Relaxed structures: I4/mmm In(110) on Pm-3m ErMg(100)

5 cells of In(110) on 4 of ErMg(100), with [1-13] along [010]; the film is strained by +1.4% and +0.4% in the plane and −1.6% along its normal. The learned potential PET-MAD placed the film on the substrate, for up to three pairs of terminations. DFT then relaxed up to 6 Å on each side of the interface, with the rest of the substrate held and the rest of the film rigid, and the same atoms of each slab alone.

The interface (Er16In25Mg16), relaxed in r2SCAN+rVV10:
57
Lattice="7.497 0 0 0 7.497 0 0 0 38.4" pbc="T T F"
Mg 1.874 1.875 6.718
Mg 5.623 1.875 6.718
Mg 1.874 5.623 6.718
Mg 5.623 5.623 6.718
Er 3.747 0 8.704
Er 7.495 0 8.704
Er 3.747 3.749 8.704
Er 7.495 3.749 8.704
Mg 1.876 1.874 10.645
Mg 5.624 1.874 10.645
Mg 1.876 5.622 10.645
Mg 5.624 5.622 10.645
Er 0 0 12.548
Er 3.749 0 12.548
Er 0 3.749 12.548
Er 3.749 3.749 12.548
Mg 1.874 1.874 14.423
Mg 5.623 1.874 14.423
Mg 1.874 5.623 14.423
Mg 5.623 5.623 14.423
Er 0.01 0.011 16.206
Er 3.753 -0.001 16.331
Er 3.76 3.748 16.306
Er 7.492 3.74 16.331
Mg 1.757 1.728 18.245
Mg 5.758 1.701 18.236
Mg 1.737 5.768 18.207
Mg 5.779 5.797 18.199
Er 3.79 3.787 19.653
Er 7.486 3.757 20.051
Er 3.741 7.45 20.149
Er 0.031 7.473 20.592
In 2.162 2.184 21.637
In 5.375 2.124 21.677
In 2.155 5.266 21.75
In 5.413 5.319 21.799
In 1.792 0.038 23.697
In 7.24 2.144 24.022
In 7.263 5.41 24.283
In 4.355 1.456 24.672
In 4.257 5.933 24.707
In 2.323 3.621 24.786
In 5.736 1.232 27.463
In 1.237 2.731 27.463
In 4.236 4.231 27.463
In 7.235 5.73 27.463
In 2.737 7.229 27.463
In 0.489 0.477 29.761
In 3.487 1.976 29.761
In 6.486 3.476 29.761
In 1.988 4.975 29.761
In 4.987 6.474 29.761
In 5.737 1.23 32.06
In 1.239 2.73 32.06
In 4.237 4.229 32.06
In 7.236 5.729 32.06
In 2.738 7.228 32.06

The strained slab of I4/mmm In(110) alone (In25), relaxed in r2SCAN+rVV10:
25
Lattice="7.497 0 0 0 7.497 0 0 0 22.4" pbc="T T F"
In 5.741 1.056 6.408
In 1.243 2.556 6.408
In 4.242 4.055 6.408
In 7.24 5.554 6.408
In 2.742 7.054 6.408
In 0.493 0.306 8.816
In 3.492 1.805 8.816
In 6.49 3.304 8.816
In 1.992 4.804 8.816
In 4.991 6.303 8.816
In 5.741 1.056 11.208
In 1.243 2.556 11.208
In 4.242 4.055 11.208
In 7.241 5.554 11.208
In 2.742 7.054 11.208
In 0.494 0.301 13.506
In 3.493 1.8 13.506
In 6.492 3.3 13.506
In 1.994 4.799 13.506
In 4.992 6.299 13.506
In 5.742 1.055 15.805
In 1.244 2.554 15.805
In 4.243 4.054 15.805
In 7.242 5.553 15.805
In 2.744 7.052 15.805

The interface (Er16In25Mg16), relaxed in r2SCAN+rVV10:
57
Lattice="7.497 0 0 0 7.497 0 0 0 38.4" pbc="T T F"
Er 3.745 0.002 6.971
Er 7.494 0.002 6.971
Er 3.745 3.751 6.971
Er 7.494 3.751 6.971
Mg 1.874 1.878 8.84
Mg 5.622 1.878 8.84
Mg 1.874 5.626 8.84
Mg 5.622 5.626 8.84
Er 3.743 0.002 10.767
Er 7.491 0.002 10.767
Er 3.743 3.75 10.767
Er 7.491 3.75 10.767
Mg 1.874 1.874 12.7
Mg 5.623 1.874 12.7
Mg 1.874 5.623 12.7
Mg 5.623 5.623 12.7
Er 0 0 14.574
Er 3.749 0 14.574
Er 0 3.749 14.574
Er 3.749 3.749 14.574
Mg 1.839 1.9 16.419
Mg 5.635 1.851 16.408
Mg 1.884 5.598 16.421
Mg 5.59 5.641 16.421
Er 3.701 0.046 18.216
Er 3.764 3.711 18.224
Er 7.433 3.771 18.223
Er 0.008 7.464 18.215
Mg 1.969 5.525 20.148
Mg 5.722 1.726 20.176
Mg 1.706 1.985 20.217
Mg 5.453 5.763 20.204
In 3.853 3.595 21.623
In 7.343 3.913 21.645
In 3.559 0.126 21.713
In 0.094 7.327 21.697
In 1.695 1.989 23.539
In 5.192 5.624 23.607
In 6.56 0.657 24.671
In 2.383 6.671 24.685
In 0.162 4.353 24.828
In 4.284 2.859 24.856
In 3.399 0.887 27.403
In 6.397 2.387 27.403
In 1.899 3.886 27.403
In 4.898 5.386 27.403
In 0.4 6.885 27.403
In 5.649 0.132 29.701
In 1.151 1.632 29.701
In 4.149 3.131 29.701
In 7.148 4.63 29.701
In 2.65 6.13 29.701
In 3.4 0.886 32
In 6.399 2.385 32
In 1.9 3.885 32
In 4.899 5.384 32
In 0.401 6.884 32
